Relaxed structures: Fd-3m PrMg2(110) on F-43m CdSe(110)

1 cell of PrMg2(110) on 2 of CdSe(110), with [1-10] along [001]; the film is strained by −0.5% and −0.5% in the plane and +0.5% along its normal. The learned potential PET-MAD placed the film on the substrate, for up to three pairs of terminations. DFT then relaxed up to 6 Å on each side of the interface, with the rest of the substrate held and the rest of the film rigid, and the same atoms of each slab alone.

The strained slab of Fd-3m PrMg2(110) alone (16 Mg and 8 Pr atoms), relaxed in r2SCAN+rVV10:
24
Lattice="0 6.1109 0 -8.6421 0 0 0 0 24" pbc="T T F"
Mg -1.204 0.656 6.691
Mg -1.204 3.711 6.693
Pr -4.396 2.185 6.783
Pr -6.657 5.237 6.788
Mg -7.63 2.183 8.062
Mg -3.419 5.239 8.06
Pr -2.267 2.18 9.639
Pr -0.135 5.243 9.638
Mg -5.522 0.656 9.681
Mg -5.522 3.711 9.681
Mg -7.685 2.185 11.201
Mg -3.358 5.238 11.201
Mg -1.201 0.657 12.746
Mg -1.199 3.713 12.748
Pr -4.443 2.187 12.763
Pr -6.599 5.238 12.764
Mg -7.706 2.183 14.289
Mg -3.341 5.236 14.292
Mg -5.524 0.655 15.84
Pr -2.263 2.177 15.82
Mg -5.524 3.712 15.837
Pr -0.146 5.246 15.82
Mg -7.817 2.182 17.314
Mg -3.231 5.233 17.312

The interface (22 Cd, 16 Mg, 8 Pr and 22 Se atoms), relaxed in r2SCAN+rVV10:
68
Lattice="0 6.1109 0 -8.6421 0 0 0 0 48" pbc="T T F"
Se -6.476 1.693 6.648
Se -2.155 1.693 6.648
Cd -8.637 0.479 7.38
Cd -4.316 0.479 7.38
Cd -6.477 3.071 8.873
Cd -2.156 3.071 8.873
Se -8.639 4.598 9.042
Se -4.318 4.598 9.042
Se -6.477 1.574 11.11
Se -2.156 1.574 11.11
Cd -8.637 0.041 11.199
Cd -4.316 0.041 11.199
Cd -6.482 3.055 13.305
Cd -2.16 3.055 13.305
Se -4.321 4.583 13.305
Se 0 4.583 13.305
Cd -4.321 0 15.465
Cd 0 0 15.465
Se -6.482 1.528 15.465
Se -2.16 1.528 15.465
Cd -6.482 3.055 17.625
Cd -2.16 3.055 17.625
Se -4.321 4.583 17.625
Se 0 4.583 17.625
Cd -4.321 0 19.786
Cd 0 0 19.786
Se -6.482 1.528 19.786
Se -2.16 1.528 19.786
Cd -6.482 3.055 21.947
Cd -2.16 3.055 21.947
Se -4.321 4.583 21.947
Se 0 4.583 21.947
Cd -4.288 0.037 24.079
Se -6.51 1.472 24.068
Se -2.145 1.562 24.108
Cd -0.05 6.072 24.132
Cd -6.598 3.173 26.034
Cd -2.033 3.106 26.248
Se -4.32 4.529 26.169
Se -0.003 4.759 26.427
Se -2.167 1.245 28.234
Cd -5.066 5.66 28.491
Se -6.655 2.178 28.579
Mg -3.987 2.838 29.127
Cd -8.33 5.578 29.15
Pr -0.555 2.659 30.379
Mg -6.066 4.182 30.8
Pr -2.83 5.748 30.831
Mg -6.018 1.1 30.912
Mg -3.822 2.69 32.213
Mg -8.265 5.752 32.196
Mg -1.705 1.158 33.757
Pr -7.137 2.681 33.796
Mg -1.693 4.203 33.763
Pr -4.98 5.738 33.819
Mg -3.851 2.675 35.312
Mg -8.174 5.729 35.307
Mg -5.997 1.153 36.846
Mg -5.996 4.197 36.849
Pr -0.61 2.679 36.858
Pr -2.797 5.733 36.932
Mg -8.11 5.73 38.374
Mg -3.856 2.677 38.475
Pr -4.897 5.736 39.828
Mg -1.615 1.149 39.917
Pr -7.047 2.675 39.905
Mg -1.617 4.206 39.919
Mg -7.967 5.734 41.376

The strained slab of Fd-3m PrMg2(110) alone (16 Mg and 8 Pr atoms), relaxed in r2SCAN+rVV10:
24
Lattice="0 6.1109 0 -8.6421 0 0 0 0 25.6" pbc="T T F"
Mg -3.687 2.673 6.732
Mg -5.99 1.141 8.165
Mg -5.989 4.205 8.166
Pr -2.768 5.728 8.216
Pr -0.591 2.674 8.345
Mg -3.809 2.673 9.747
Mg -8.164 5.729 9.66
Pr -7.085 2.67 11.224
Pr -4.921 5.731 11.216
Mg -1.683 1.132 11.259
Mg -1.684 4.214 11.259
Mg -3.856 2.672 12.795
Mg -8.179 5.726 12.79
Mg -6.002 1.149 14.329
Pr -0.615 2.676 14.341
Mg -6.001 4.194 14.332
Pr -2.802 5.729 14.414
Mg -8.115 5.727 15.856
Mg -3.861 2.674 15.957
Pr -4.902 5.732 17.31
Mg -1.62 1.146 17.4
Pr -7.052 2.671 17.388
Mg -1.622 4.203 17.402
Mg -7.972 5.73 18.859

The interface (22 Cd, 16 Mg, 8 Pr and 22 Se atoms), relaxed in r2SCAN+rVV10:
68
Lattice="0 6.1109 0 -8.6421 0 0 0 0 48" pbc="T T F"
Se -6.476 1.693 7.169
Se -2.155 1.693 7.169
Cd -8.637 0.479 7.901
Cd -4.316 0.479 7.901
Cd -6.477 3.071 9.393
Cd -2.156 3.071 9.393
Se -8.639 4.598 9.563
Se -4.318 4.598 9.563
Se -6.477 1.574 11.631
Se -2.156 1.574 11.631
Cd -8.637 0.041 11.72
Cd -4.316 0.041 11.72
Cd -6.482 3.055 13.825
Cd -2.16 3.055 13.825
Se -4.321 4.583 13.825
Se 0 4.583 13.825
Cd -4.321 0 15.986
Cd 0 0 15.986
Se -6.482 1.528 15.986
Se -2.16 1.528 15.986
Cd -6.482 3.055 18.146
Cd -2.16 3.055 18.146
Se -4.321 4.583 18.146
Se 0 4.583 18.146
Cd -4.321 0 20.307
Cd 0 0 20.307
Se -6.482 1.528 20.307
Se -2.16 1.528 20.307
Cd -6.482 3.055 22.468
Cd -2.16 3.055 22.468
Se -4.321 4.583 22.468
Se 0 4.583 22.468
Cd -4.304 0.073 24.573
Se -6.528 1.478 24.571
Cd -0.058 6.072 24.636
Se -2.143 1.58 24.69
Cd -6.451 3.009 26.666
Se -4.303 4.596 26.659
Cd -2.109 3.149 26.836
Se -8.564 4.662 26.853
Se -5.877 1.683 29.021
Cd -5.454 4.962 29.044
Se -1.898 2.407 29.425
Cd -0.051 5.834 29.364
Mg -3.114 0.123 30.116
Mg -7.594 3.187 30.203
Pr -4.197 3.17 31.457
Pr -6.479 0.072 31.738
Mg -1.006 1.605 31.904
Mg -1.047 4.688 31.899
Mg -3.276 0.108 33.207
Mg -7.468 3.149 33.233
Mg -5.366 1.619 34.801
Pr -2.124 3.157 34.804
Mg -5.355 4.668 34.791
Pr -8.639 0.093 34.899
Mg -3.206 0.075 36.336
Mg -7.525 3.132 36.34
Mg -1.045 1.605 37.844
Mg -1.045 4.662 37.847
Pr -6.495 0.079 37.944
Pr -4.24 3.134 37.941
Mg -3.145 0.077 39.475
Mg -7.585 3.135 39.468
Pr -8.567 0.082 40.755
Mg -5.365 1.61 40.849
Pr -2.16 3.131 40.76
Mg -5.366 4.667 40.845

The strained slab of Fd-3m PrMg2(110) alone (16 Mg and 8 Pr atoms), relaxed in r2SCAN+rVV10:
24
Lattice="0 6.1109 0 -8.6421 0 0 0 0 24" pbc="T T F"
Mg -3.426 0.104 6.678
Mg -7.285 3.156 6.679
Mg -1.034 1.631 8.083
Mg -1.034 4.686 8.084
Pr -6.452 0.101 8.32
Pr -4.26 3.16 8.322
Mg -3.183 0.104 9.72
Mg -7.528 3.159 9.721
Pr -0.03 0.106 11.226
Pr -2.038 3.158 11.225
Mg -5.356 1.632 11.301
Mg -5.356 4.688 11.301
Mg -3.195 0.104 12.804
Mg -7.514 3.16 12.808
Mg -1.034 1.633 14.312
Mg -1.035 4.691 14.315
Pr -6.484 0.107 14.412
Pr -4.229 3.162 14.409
Mg -3.135 0.106 15.943
Mg -7.575 3.163 15.936
Pr -8.557 0.11 17.223
Pr -2.149 3.159 17.228
Mg -5.354 1.638 17.317
Mg -5.355 4.695 17.312
